Relaxed structures from a DFT study of the gas-phase ligand exchange RhCl(CO)2 + Al(C2H5)3 → Rh(C2H5)(CO)2 + Al(C2H5)2Cl

They can include metastable forms and fragments. Learned potentials proposed many of the starting structures.

A free molecule (4 C, 5 H, 2 O and 1 Rh atoms, singlet), relaxed in ωB97X-D3(BJ):
12
pbc="F F F"
Rh -0.613 0.382 0.086
C 1.354 -0.189 0.134
H 2.027 0.427 -0.474
H 1.756 -0.373 1.138
C 0.754 -1.365 -0.55
H 1.06 -1.517 -1.594
H -0.433 -1.255 -0.696
H 0.79 -2.311 0.008
C -2.518 0.536 -0.159
O -3.645 0.64 -0.298
C -0.356 2.013 0.94
O -0.176 3.011 1.466

An intermediate (1 Al, 8 C, 1 Cl, 15 H, 2 O and 1 Rh atoms, singlet), relaxed in ωB97X-D3(BJ):
28
pbc="F F F"
Rh 0.405 1.999 0.651
C -0.101 3.264 1.986
O -0.435 3.995 2.788
C 2.131 1.857 1.312
O 3.182 1.736 1.736
Cl -1.862 1.796 -0.075
Al -0.799 -0.228 -0.125
C 1.001 0.665 -0.989
H 0.311 0.522 -1.843
H 1.578 1.535 -1.347
C 1.928 -0.554 -0.852
H 2.362 -0.846 -1.822
H 1.41 -1.447 -0.458
H 2.756 -0.353 -0.157
C -1.579 -1.253 -1.603
H -2.462 -1.774 -1.184
H -0.876 -2.067 -1.866
C -1.988 -0.485 -2.866
H -1.129 0.027 -3.335
H -2.424 -1.14 -3.641
H -2.732 0.296 -2.64
C -0.687 -1.187 1.585
H -1.7 -1.117 2.028
H -0.582 -2.254 1.309
C 0.361 -0.823 2.642
H 1.385 -0.871 2.234
H 0.331 -1.496 3.516
H 0.215 0.203 3.016

The reactants' complex (1 Al, 8 C, 1 Cl, 15 H, 2 O and 1 Rh atoms, singlet), relaxed in ωB97X-D3(BJ):
28
pbc="F F F"
Rh 1.395 -0.416 -1.47
C 1.694 1.424 -1.405
O 1.887 2.547 -1.383
C 1.029 -0.437 -3.376
O 0.728 -0.479 -4.467
Cl 1.057 -2.704 -1.534
Al -0.429 -0.076 0.037
C -1.804 -1.458 0.138
H -2.762 -0.964 0.387
H -1.938 -1.915 -0.857
C -1.494 -2.557 1.168
H -2.297 -3.311 1.227
H -1.368 -2.147 2.186
H -0.566 -3.091 0.907
C 1.621 -0.601 0.684
H 2.17 -1.552 0.626
H 0.8 -0.914 1.386
C 2.45 0.48 1.38
H 1.907 1.434 1.465
H 2.739 0.174 2.399
H 3.378 0.677 0.823
C -0.881 1.763 0.54
H -1.436 1.726 1.496
H -0.014 2.418 0.719
C -1.785 2.375 -0.547
H -2.15 3.381 -0.281
H -1.255 2.473 -1.511
H -2.676 1.751 -0.736
